Relaxed structures from a DFT study of Ta on Al's site at the 1/2⟨110⟩ edge dislocation in Al (Fm-3m)

They can include metastable forms and reference structures, such as a clean host or a free molecule. Learned potentials proposed many of the starting structures, and made any amorphous part.

The defect in the perfect supercell (Al287Ta), relaxed in PBEsol with the first 48 atoms held:
288
Lattice="22.7141 0 0 11.357 20.8642 0 0 0 9.8355" pbc="T T T"
Al 5.679 6.955 0
Al 8.518 6.955 0
Al 11.357 6.955 0
Al 14.196 6.955 0
Al 9.937 2.318 0.82
Al 18.455 9.273 0.82
Al 21.294 9.273 0.82
Al 24.134 9.273 0.82
Al 21.294 16.228 0.82
Al 8.518 4.637 1.639
Al 11.357 4.637 1.639
Al 19.875 11.591 1.639
Al 22.714 11.591 1.639
Al 9.937 0 2.459
Al 7.098 6.955 2.459
Al 9.937 6.955 2.459
Al 12.777 6.955 2.459
Al 21.294 13.91 2.459
Al 17.036 9.273 3.279
Al 19.875 9.273 3.279
Al 22.714 9.273 3.279
Al 25.553 9.273 3.279
Al 9.937 4.637 4.098
Al 21.294 11.591 4.098
Al 5.679 6.955 4.918
Al 8.518 6.955 4.918
Al 11.357 6.955 4.918
Al 14.196 6.955 4.918
Al 9.937 2.318 5.737
Al 18.455 9.273 5.737
Al 21.294 9.273 5.737
Al 24.134 9.273 5.737
Al 21.294 16.228 5.737
Al 8.518 4.637 6.557
Al 11.357 4.637 6.557
Al 19.875 11.591 6.557
Al 22.714 11.591 6.557
Al 9.937 0 7.377
Al 7.098 6.955 7.377
Al 9.937 6.955 7.377
Al 12.777 6.955 7.377
Al 21.294 13.91 7.377
Al 17.036 9.273 8.196
Al 19.875 9.273 8.196
Al 22.714 9.273 8.196
Al 25.553 9.273 8.196
Al 9.937 4.637 9.016
Al 21.294 11.591 9.016
Al 8.516 -0.001 0.001
Al 11.357 0.002 0.004
Al 14.195 0 0.003
Al 17.038 6.953 0.002
Al 19.88 6.952 0.002
Al 22.712 6.952 0
Al 14.21 13.9 0.001
Al 25.549 13.909 0
Al 28.379 13.899 0.002
Al 31.247 20.845 0.005
Al 34.053 20.84 0.005
Al 1.417 2.314 0.826
Al 4.257 2.315 0.82
Al 7.097 2.316 0.821
Al 12.775 2.317 0.822
Al 15.618 2.314 0.824
Al 18.457 2.318 0.824
Al 21.297 2.295 0.834
Al 7.099 9.271 0.824
Al 9.936 9.277 0.817
Al 12.774 9.271 0.821
Al 15.616 9.273 0.821
Al 26.973 9.272 0.819
Al 9.939 16.246 0.795
Al 12.808 16.207 0.832
Al 15.627 16.221 0.825
Al 18.458 16.233 0.817
Al 24.133 16.233 0.82
Al 26.958 16.218 0.826
Al 29.782 16.203 0.829
Al 2.837 4.633 1.641
Al 5.678 4.635 1.639
Al 14.196 4.635 1.638
Al 17.038 4.634 1.641
Al 19.879 4.633 1.643
Al 22.711 4.632 1.643
Al 8.519 11.591 1.63
Al 11.356 11.592 1.633
Al 14.197 11.587 1.641
Al 17.038 11.588 1.641
Al 25.552 11.588 1.64
Al 28.391 11.586 1.64
Al 11.346 18.548 1.616
Al 14.179 18.529 1.632
Al 17.031 18.545 1.636
Al 19.871 18.547 1.64
Al 22.715 18.547 1.641
Al 25.556 18.549 1.641
Al 28.406 18.533 1.634
Al 31.243 18.548 1.625
Al 9.937 13.9 2.443
Al 15.597 20.853 2.446
Al 26.99 20.856 2.449
Al 12.78 0.001 2.461
Al 18.481 -0.002 2.46
Al 21.298 0.019 2.519
Al 4.258 6.954 2.461
Al 15.617 6.954 2.461
Al 18.459 6.954 2.462
Al 21.294 6.956 2.46
Al 24.133 6.954 2.46
Al 12.785 13.896 2.459
Al 15.625 13.899 2.462
Al 18.461 13.91 2.459
Al 24.128 13.911 2.46
Al 26.962 13.901 2.464
Al 29.799 13.896 2.459
Al 12.752 20.857 2.458
Al 18.449 20.861 2.457
Al 11.364 16.222 3.237
Al 31.224 16.22 3.241
Al 2.84 2.318 3.276
Al 5.677 2.316 3.276
Al 8.519 2.314 3.28
Al 11.354 2.317 3.276
Al 14.192 2.315 3.277
Al 17.035 2.319 3.275
Al 19.876 2.325 3.297
Al 22.714 2.329 3.3
Al 5.679 9.272 3.277
Al 8.518 9.274 3.279
Al 11.355 9.274 3.278
Al 14.196 9.27 3.279
Al 14.207 16.221 3.289
Al 17.036 16.226 3.28
Al 19.877 16.231 3.276
Al 22.712 16.227 3.279
Al 25.552 16.227 3.281
Al 28.382 16.221 3.293
Al 4.259 4.639 4.097
Al 7.097 4.633 4.099
Al 12.776 4.634 4.097
Al 15.616 4.64 4.097
Al 18.459 4.639 4.099
Al 21.296 4.636 4.105
Al 24.134 4.64 4.1
Al 7.098 11.588 4.097
Al 9.936 11.592 4.092
Al 12.772 11.589 4.098
Al 15.615 11.588 4.099
Al 18.456 11.594 4.099
Al 24.134 11.596 4.098
Al 26.973 11.589 4.099
Al 12.779 18.545 4.094
Al 15.614 18.543 4.096
Al 18.456 18.547 4.098
Al 21.294 18.546 4.098
Al 24.132 18.545 4.099
Al 26.974 18.549 4.101
Al 29.81 18.547 4.102
Al 32.651 18.546 4.098
Al 2.849 0.007 4.904
Al 5.679 0.001 4.915
Al 8.519 0.002 4.917
Al 14.196 0.002 4.916
Al 17.025 0.007 4.907
Al 17.036 6.958 4.918
Al 19.877 6.953 4.919
Al 22.714 6.954 4.917
Al 25.553 6.956 4.919
Al 8.517 13.899 4.896
Al 11.356 13.902 4.9
Al 14.197 13.909 4.921
Al 17.039 13.913 4.919
Al 19.878 13.912 4.92
Al 22.712 13.914 4.917
Al 25.554 13.912 4.92
Al 28.392 13.91 4.92
Al 22.712 20.862 4.92
Al 0.007 0.008 4.955
Al 19.867 0.006 4.959
Al 1.432 2.332 5.737
Al 4.269 2.327 5.733
Al 7.103 2.317 5.737
Al 12.77 2.318 5.737
Al 15.606 2.329 5.735
Al 18.446 2.332 5.737
Al 7.099 9.274 5.737
Al 9.938 9.272 5.737
Al 12.773 9.274 5.734
Al 15.615 9.274 5.736
Al 26.974 9.274 5.735
Al 9.934 16.209 5.677
Al 12.751 16.23 5.736
Al 15.598 16.236 5.748
Al 18.451 16.227 5.736
Al 24.139 16.231 5.74
Al 29.836 16.235 5.739
Al 21.294 2.328 5.754
Al 26.991 16.239 5.75
Al 2.84 4.642 6.557
Al 5.68 4.64 6.556
Al 14.194 4.64 6.556
Al 17.035 4.641 6.556
Al 19.876 4.636 6.564
Al 22.713 4.637 6.566
Al 8.521 11.596 6.554
Al 11.353 11.595 6.553
Al 14.193 11.594 6.555
Al 17.036 11.593 6.558
Al 25.554 11.593 6.557
Al 28.395 11.595 6.555
Al 11.345 18.544 6.571
Al 17.032 18.544 6.555
Al 19.873 18.545 6.555
Al 22.717 18.546 6.556
Al 25.557 18.548 6.56
Al 31.242 18.544 6.58
Al 14.182 18.559 6.563
Al 28.409 18.563 6.565
Al 1.45 0.025 7.367
Al 4.273 0.01 7.37
Al 15.604 0.007 7.372
Al 18.424 0.02 7.365
Al 4.258 6.956 7.378
Al 15.616 6.955 7.376
Al 18.457 6.957 7.376
Al 21.296 6.951 7.379
Al 24.133 6.957 7.373
Al 9.935 13.934 7.362
Al 12.774 13.91 7.372
Al 15.613 13.914 7.372
Al 18.456 13.911 7.374
Al 24.134 13.912 7.376
Al 26.975 13.913 7.377
Al 29.814 13.914 7.371
Al 32.65 20.846 7.402
Al 18.456 20.859 7.377
Al 24.131 20.859 7.379
Al 2.852 2.329 8.194
Al 5.682 2.318 8.196
Al 8.517 2.319 8.198
Al 11.355 2.316 8.198
Al 14.194 2.321 8.2
Al 17.021 2.328 8.195
Al 19.869 2.298 8.199
Al 22.718 2.299 8.199
Al 5.681 9.274 8.198
Al 8.519 9.277 8.196
Al 11.352 9.275 8.194
Al 14.193 9.275 8.194
Al 11.342 16.247 8.192
Al 14.182 16.231 8.203
Al 17.037 16.228 8.194
Al 19.874 16.226 8.193
Al 22.715 16.229 8.195
Al 25.554 16.23 8.198
Al 28.408 16.234 8.205
Al 31.249 16.252 8.191
Al 4.26 4.638 9.019
Al 7.098 4.637 9.017
Al 12.776 4.636 9.017
Al 15.614 4.639 9.018
Al 18.458 4.633 9.019
Al 21.294 4.613 9.023
Al 24.131 4.631 9.017
Al 7.101 11.597 9.016
Al 9.938 11.615 9.009
Al 12.774 11.595 9.013
Al 15.617 11.589 9.014
Al 18.455 11.592 9.015
Al 24.133 11.59 9.015
Al 26.972 11.59 9.013
Al 12.753 18.545 9.021
Al 15.618 18.546 9.015
Al 18.454 18.546 9.014
Al 21.294 18.546 9.016
Al 24.134 18.547 9.018
Al 26.97 18.546 9.017
Al 29.836 18.547 9.011
Ta 32.651 18.546 9.016
Al 5.678 -0.002 9.833
Al 25.551 6.954 9.834
Al 8.513 13.929 9.833
Al 11.362 13.93 9.833
Al 17.038 13.907 9.832
Al 19.876 13.912 9.834
Al 22.715 13.909 9.834
Al 14.18 20.858 9.827
Al 28.406 20.861 9.829
